Relaxed structures: C2/m Nb2Se(100) on Fm-3m NaCl(110)

2 cells of Nb2Se(100) on 3 of NaCl(110), with [010] along [1-1-2]; the film is strained by +3.3% and −0.8% in the plane and −1.2% along its normal. The learned potential PET-MAD placed the film on the substrate, for up to three pairs of terminations. DFT then relaxed up to 6 Å on each side of the interface, with the rest of the substrate held and the rest of the film rigid, and the same atoms of each slab alone.

The interface (30 Cl, 30 Na, 32 Nb and 16 Se atoms), relaxed in r2SCAN+rVV10:
108
Lattice="3.9255 5.5514 0 -7.8509 5.5514 0 0 0 46.08" pbc="T T F"
Cl -5.883 5.551 7.007
Cl -1.958 5.551 7.007
Cl 1.968 5.551 7.007
Na -1.967 2.779 7.207
Na 1.958 2.779 7.207
Na -1.967 8.33 7.207
Na -7.845 5.554 8.925
Na -3.919 5.554 8.925
Na 0.006 5.554 8.925
Cl -3.927 2.776 9.02
Cl -0.001 2.776 9.02
Cl -3.927 8.328 9.02
Cl -5.887 5.551 10.946
Cl -1.962 5.551 10.946
Cl 1.964 5.551 10.946
Na -1.966 2.776 10.994
Na 1.959 2.776 10.994
Na -1.966 8.328 10.994
Na 0 0 12.928
Cl -3.925 2.776 12.928
Cl 0 2.776 12.928
Na -3.926 5.551 12.928
Na 0 5.551 12.928
Cl -3.926 8.327 12.928
Na -1.963 2.776 14.891
Na 1.963 2.776 14.891
Cl -5.888 5.551 14.891
Cl -1.963 5.551 14.891
Cl 1.963 5.551 14.891
Na -1.963 8.327 14.891
Na 0 0 16.854
Cl -3.925 2.776 16.854
Cl 0 2.776 16.854
Na -3.926 5.551 16.854
Na 0 5.551 16.854
Cl -3.926 8.327 16.854
Na -1.963 2.776 18.816
Na 1.963 2.776 18.816
Cl -5.888 5.551 18.816
Cl -1.963 5.551 18.816
Cl 1.963 5.551 18.816
Na -1.963 8.327 18.816
Cl -3.916 2.791 20.753
Cl 0.009 2.774 20.806
Na 3.908 5.537 20.761
Na -3.926 5.554 20.767
Na 0.012 5.573 20.766
Cl -3.939 8.321 20.811
Cl -5.949 5.559 22.749
Cl -1.915 5.551 22.727
Na -1.911 2.784 22.763
Na 1.903 2.794 22.817
Cl 1.954 5.556 22.772
Na -1.932 8.315 22.757
Cl -3.842 2.76 24.538
Na -3.916 5.434 24.486
Na 3.877 5.54 24.633
Cl -3.976 8.223 24.657
Na -0.029 5.666 24.763
Cl 0.018 2.943 24.927
Se -3.642 5.785 27.309
Nb -4.354 8.402 27.31
Se -1.692 8.599 27.337
Nb -6.285 5.607 27.534
Nb 0.699 2.703 27.561
Nb 2.676 5.485 27.766
Se -2 2.545 28.103
Se -0.013 5.332 28.075
Nb -3.973 3.933 29.239
Nb -2.019 6.729 29.219
Nb -5.032 6.788 29.607
Nb -3.081 9.541 29.617
Nb -0.089 1.226 29.839
Nb 1.862 3.985 29.824
Nb -1.115 4.026 30.108
Nb 0.823 6.807 30.14
Se -3.136 5.43 31.2
Se -1.179 8.196 31.216
Nb 1.114 2.473 31.995
Nb -5.798 5.178 31.968
Nb 3.077 5.249 31.995
Nb -3.835 7.954 31.968
Se -1.53 2.248 32.128
Se 0.433 5.024 32.128
Se -4.364 4.181 34.196
Se -2.401 6.957 34.196
Nb -5.041 6.733 34.336
Nb -3.079 9.509 34.336
Nb -0.098 1.256 34.368
Nb 1.864 4.031 34.368
Se -0.78 3.776 35.152
Se 1.183 6.552 35.152
Nb -2.784 5.159 36.171
Nb -0.821 7.935 36.171
Nb -5.769 5.194 36.459
Nb -3.807 7.97 36.459
Nb 1.118 2.442 36.727
Nb 3.081 5.218 36.727
Nb -1.871 2.459 37.146
Nb 0.092 5.234 37.146
Se -3.86 3.843 38.242
Se -1.897 6.619 38.242
Nb -4.571 6.434 38.588
Nb -2.608 9.21 38.588
Nb 0.48 0.792 38.888
Nb 2.443 3.567 38.888
Se -0.22 3.366 39.085
Se 1.743 6.142 39.085

The strained slab of C2/m Nb2Se(100) alone (32 Nb and 16 Se atoms), relaxed in r2SCAN+rVV10:
48
Lattice="3.9255 5.5514 0 -7.8509 5.5514 0 0 0 25.6" pbc="T T F"
Se -3.625 5.785 6.887
Se -1.662 8.561 6.887
Nb -6.273 5.581 7.092
Nb -4.31 8.357 7.092
Nb 0.753 2.701 7.364
Nb 2.715 5.476 7.364
Se -1.948 2.536 7.721
Se 0.015 5.311 7.721
Nb -3.942 3.921 8.837
Nb -1.979 6.696 8.837
Nb -5 6.748 9.231
Nb -3.037 9.524 9.231
Nb -0.054 1.199 9.474
Nb 1.909 3.975 9.474
Nb -1.102 4.02 9.759
Nb 0.861 6.796 9.759
Se -3.109 5.406 10.819
Se -1.147 8.182 10.819
Nb 1.151 2.453 11.63
Nb -5.761 5.159 11.602
Nb 3.113 5.229 11.63
Nb -3.799 7.934 11.602
Se -1.493 2.228 11.763
Se 0.469 5.004 11.763
Se -4.328 4.161 13.831
Se -2.365 6.937 13.831
Nb -0.062 1.236 14.003
Nb 1.9 4.011 14.003
Nb -5.005 6.713 13.971
Nb -3.042 9.489 13.971
Se -0.744 3.756 14.787
Se 1.219 6.532 14.787
Nb -2.748 5.14 15.806
Nb -0.785 7.915 15.806
Nb -5.733 5.175 16.094
Nb -3.771 7.95 16.094
Nb 1.154 2.422 16.362
Nb 3.117 5.198 16.362
Nb -1.835 2.439 16.781
Nb 0.128 5.215 16.781
Se -3.824 3.823 17.876
Se -1.861 6.599 17.876
Nb -4.534 6.414 18.223
Nb -2.572 9.19 18.223
Nb 0.516 0.772 18.523
Nb 2.479 3.548 18.523
Se -0.184 3.346 18.72
Se 1.779 6.122 18.72
